Relaxed structures: Zr3InN

One point defect at a time was put into Zr3InN: Zr vacancy (15-fold site); In vacancy. The perfect cell has 30 atoms. Its lattice was held, and the atoms relaxed.

A neutral Zr vacancy (15-fold site) in Zr3InN (Cmcm), 30-atom cell, relaxed in r2SCAN:
{"group": "Amm2", "cell": {"a": 9.183, "b": 10.158, "c": 11.919}, "sites": [["In", "2a", 0, 0, 0.0789], ["In", "2b", 0.5, 0, 0.5875], ["In", "4d", 0, 0.1573, 0.5755], ["In", "4e", 0.5, 0.1734, 0.0856], ["N", "4c", 0.2598, 0, 0.3301], ["N", "8f", 0.2475, 0.1698, 0.8349], ["Zr", "2b", 0.5, 0, 0.2903], ["Zr", "4c", 0.2149, 0, 0.7154], ["Zr", "4c", 0.289, 0, 0.956], ["Zr", "4d", 0, 0.1602, 0.8713], ["Zr", "4e", 0.5, 0.1687, 0.7999], ["Zr", "8f", 0.2068, 0.1631, 0.2132], ["Zr", "8f", 0.2849, 0.1613, 0.4535]]}

A neutral Zr vacancy (15-fold site) in Zr3InN (Cmcm), 30-atom cell, relaxed in PBEsol:
{"group": "Amm2", "cell": {"a": 9.11, "b": 10.058, "c": 11.82}, "sites": [["In", "2a", 0, 0, 0.0778], ["In", "2b", 0.5, 0, 0.588], ["In", "4d", 0, 0.1574, 0.5754], ["In", "4e", 0.5, 0.1732, 0.0863], ["N", "4c", 0.2585, 0, 0.3301], ["N", "8f", 0.2478, 0.1695, 0.8348], ["Zr", "2b", 0.5, 0, 0.2914], ["Zr", "4c", 0.2148, 0, 0.7153], ["Zr", "4c", 0.2892, 0, 0.9557], ["Zr", "4d", 0, 0.1618, 0.8703], ["Zr", "4e", 0.5, 0.1688, 0.8009], ["Zr", "8f", 0.207, 0.1632, 0.2132], ["Zr", "8f", 0.2852, 0.1615, 0.4534]]}

A neutral In vacancy in Zr3InN (Cmcm), 30-atom cell, relaxed in r2SCAN:
{"group": "Amm2", "cell": {"a": 9.183, "b": 10.158, "c": 11.919}, "sites": [["In", "2b", 0.5, 0, 0.584], ["In", "4d", 0, 0.1674, 0.58], ["In", "4e", 0.5, 0.1663, 0.0881], ["N", "4c", 0.2475, 0, 0.334], ["N", "8f", 0.249, 0.169, 0.8308], ["Zr", "2a", 0, 0, 0.3755], ["Zr", "2b", 0.5, 0, 0.2995], ["Zr", "4c", 0.2117, 0, 0.7123], ["Zr", "4c", 0.2856, 0, 0.9525], ["Zr", "4d", 0, 0.1644, 0.8727], ["Zr", "4e", 0.5, 0.1657, 0.7959], ["Zr", "8f", 0.2055, 0.1643, 0.2118], ["Zr", "8f", 0.2864, 0.1694, 0.4546]]}

A neutral In vacancy in Zr3InN (Cmcm), 30-atom cell, relaxed in PBEsol:
{"group": "Amm2", "cell": {"a": 9.11, "b": 10.058, "c": 11.82}, "sites": [["In", "2b", 0.5, 0, 0.5848], ["In", "4d", 0, 0.1671, 0.5797], ["In", "4e", 0.5, 0.1661, 0.0884], ["N", "4c", 0.2476, 0, 0.334], ["N", "8f", 0.2489, 0.1688, 0.8311], ["Zr", "2a", 0, 0, 0.3745], ["Zr", "2b", 0.5, 0, 0.3001], ["Zr", "4c", 0.212, 0, 0.7121], ["Zr", "4c", 0.2851, 0, 0.9526], ["Zr", "4d", 0, 0.1647, 0.8717], ["Zr", "4e", 0.5, 0.1662, 0.7971], ["Zr", "8f", 0.2054, 0.1643, 0.2117], ["Zr", "8f", 0.2866, 0.1688, 0.4544]]}
